Relaxed structures from a DFT study of Se on Cu's site at the coherent twin boundary on (111) in Cu (Fm-3m)

They can include metastable forms and reference structures, such as a clean host or a free molecule. Learned potentials proposed many of the starting structures, and made any amorphous part.

A guest at one site (Cu191Se), relaxed in r2SCAN:
192
Lattice="7.5852 -4.3793 0 0 8.7586 0 0 0 33.0426" pbc="T T T"
Cu 5.045 -2.913 2.088
Cu 1.293 -0.747 2.129
Cu 3.796 -0.73 2.077
Cu 6.319 -0.727 2.077
Cu 0 1.494 2.129
Cu 2.54 1.466 2.088
Cu 5.055 1.457 2.077
Cu 3.789 3.65 2.077
Cu 6.292 3.633 2.129
Cu 1.266 3.652 2.077
Cu 0 5.826 2.088
Cu 2.53 5.836 2.077
Cu 5.059 -1.458 4.146
Cu 3.793 0.727 4.146
Cu 6.318 0.731 4.146
Cu 2.526 2.922 4.146
Cu 1.267 5.11 4.146
Cu 3.792 5.106 4.146
Cu 6.319 -3.648 4.158
Cu 2.537 -1.465 4.155
Cu 1.266 0.731 4.158
Cu 0 2.93 4.155
Cu 5.048 2.914 4.155
Cu 0 7.297 4.158
Cu 3.796 -2.192 6.206
Cu 6.322 -2.189 6.212
Cu 0 0 6.22
Cu 2.529 -0.001 6.212
Cu 5.057 0 6.209
Cu 1.263 2.191 6.212
Cu 3.789 2.188 6.206
Cu 6.32 2.19 6.212
Cu 0 4.383 6.206
Cu 2.528 4.379 6.209
Cu 5.056 4.378 6.212
Cu 1.265 6.569 6.212
Cu 5.058 -2.92 8.275
Cu 1.265 -0.731 8.278
Cu 3.794 -0.732 8.273
Cu 6.322 -0.728 8.273
Cu 0 1.461 8.278
Cu 2.527 1.459 8.275
Cu 5.055 1.459 8.273
Cu 3.791 3.648 8.273
Cu 6.32 3.649 8.278
Cu 1.263 3.651 8.273
Cu 0 5.84 8.275
Cu 2.531 5.839 8.273
Cu 3.793 -2.19 10.339
Cu 6.32 -2.188 10.339
Cu 0 0 10.34
Cu 2.53 0 10.339
Cu 5.057 0 10.338
Cu 1.265 2.191 10.339
Cu 3.792 2.19 10.339
Cu 6.32 2.188 10.339
Cu 0 4.38 10.339
Cu 2.528 4.379 10.338
Cu 5.055 4.379 10.339
Cu 1.265 6.568 10.339
Cu 6.32 -3.649 12.397
Cu 2.529 -1.46 12.397
Cu 5.056 -1.46 12.398
Cu 1.265 0.73 12.397
Cu 3.793 0.73 12.398
Cu 6.321 0.729 12.398
Cu 0 2.92 12.397
Cu 2.529 2.92 12.398
Cu 5.056 2.919 12.397
Cu 1.264 5.109 12.398
Cu 3.792 5.11 12.398
Cu 0 7.298 12.397
Cu 5.056 -2.919 14.456
Cu 1.264 -0.73 14.455
Cu 3.792 -0.73 14.457
Cu 6.321 -0.73 14.457
Cu 0 1.46 14.455
Cu 2.529 1.46 14.456
Cu 5.057 1.46 14.457
Cu 1.264 3.649 14.457
Cu 3.793 3.649 14.457
Cu 6.321 3.649 14.455
Cu 0 5.838 14.456
Cu 2.529 5.839 14.457
Cu 3.793 -2.19 16.516
Cu 6.321 -2.19 16.516
Cu 0 0 16.516
Cu 2.528 0 16.516
Cu 5.057 0 16.516
Cu 1.264 2.19 16.516
Cu 3.793 2.19 16.516
Cu 6.321 2.19 16.516
Cu 0 4.379 16.516
Cu 2.528 4.379 16.516
Cu 5.057 4.379 16.516
Cu 1.264 6.569 16.516
Cu 6.321 -3.649 18.576
Cu 2.529 -1.46 18.575
Cu 5.057 -1.46 18.574
Cu 1.264 0.73 18.576
Cu 3.792 0.73 18.574
Cu 6.321 0.73 18.574
Cu 0 2.92 18.575
Cu 2.529 2.919 18.574
Cu 5.056 2.919 18.575
Cu 1.264 5.109 18.574
Cu 3.793 5.11 18.574
Cu 0 7.299 18.576
Cu 5.056 -2.919 20.634
Cu 1.265 -0.73 20.635
Cu 3.793 -0.73 20.634
Cu 6.321 -0.729 20.634
Cu 0 1.46 20.635
Cu 2.529 1.46 20.634
Cu 5.056 1.46 20.634
Cu 3.792 3.649 20.634
Cu 6.32 3.649 20.635
Cu 1.264 3.65 20.634
Cu 0 5.838 20.634
Cu 2.529 5.839 20.634
Cu 3.792 -2.19 22.692
Cu 6.32 -2.188 22.693
Cu 0 0 22.691
Cu 2.53 0 22.693
Cu 5.057 0 22.693
Cu 1.265 2.191 22.693
Cu 3.793 2.19 22.692
Cu 6.32 2.188 22.693
Cu 0 4.379 22.692
Cu 2.528 4.379 22.693
Cu 5.055 4.379 22.693
Cu 1.265 6.568 22.693
Cu 6.32 -3.649 24.754
Cu 2.527 -1.459 24.756
Cu 5.055 -1.459 24.759
Cu 1.265 0.731 24.754
Cu 3.794 0.732 24.759
Cu 6.322 0.728 24.759
Cu 0 2.918 24.756
Cu 2.531 2.92 24.759
Cu 5.058 2.92 24.756
Cu 1.263 5.107 24.759
Cu 3.791 5.111 24.759
Cu 0 7.297 24.754
Cu 3.789 -2.188 26.825
Cu 6.32 -2.19 26.82
Cu 0 0 26.812
Cu 2.529 0.001 26.82
Cu 5.057 0 26.823
Cu 1.265 2.189 26.82
Cu 3.796 2.192 26.825
Cu 6.322 2.189 26.82
Cu 0 4.375 26.825
Cu 2.528 4.379 26.823
Cu 5.056 4.38 26.82
Cu 1.263 6.568 26.82
Cu 5.048 -2.914 28.876
Cu 1.266 -0.731 28.873
Cu 3.793 -0.727 28.886
Cu 6.318 -0.731 28.886
Cu 0 1.462 28.873
Cu 2.537 1.465 28.876
Cu 5.059 1.458 28.886
Cu 1.267 3.648 28.886
Cu 6.319 3.648 28.873
Cu 3.792 3.653 28.886
Cu 0 5.829 28.876
Cu 2.526 5.837 28.886
Cu 6.292 -3.633 30.902
Cu 2.54 -1.466 30.943
Cu 1.293 0.747 30.902
Cu 0 2.933 30.943
Cu 5.045 2.913 30.943
Cu 0 7.265 30.902
Cu 5.055 -1.457 30.954
Cu 3.796 0.73 30.954
Cu 6.319 0.727 30.954
Cu 2.53 2.923 30.954
Cu 1.266 5.106 30.954
Cu 3.789 5.109 30.954
Cu 3.793 -2.19 33.037
Cu 6.293 -2.142 33.037
Se 0 0 33.037
Cu 2.584 0 33.037
Cu 5.057 0 33.037
Cu 6.293 2.142 33.037
Cu 1.292 2.238 33.037
Cu 3.793 2.19 33.037
Cu 0 4.379 33.037
Cu 2.528 4.379 33.037
Cu 5.001 4.379 33.037
Cu 1.292 6.521 33.037
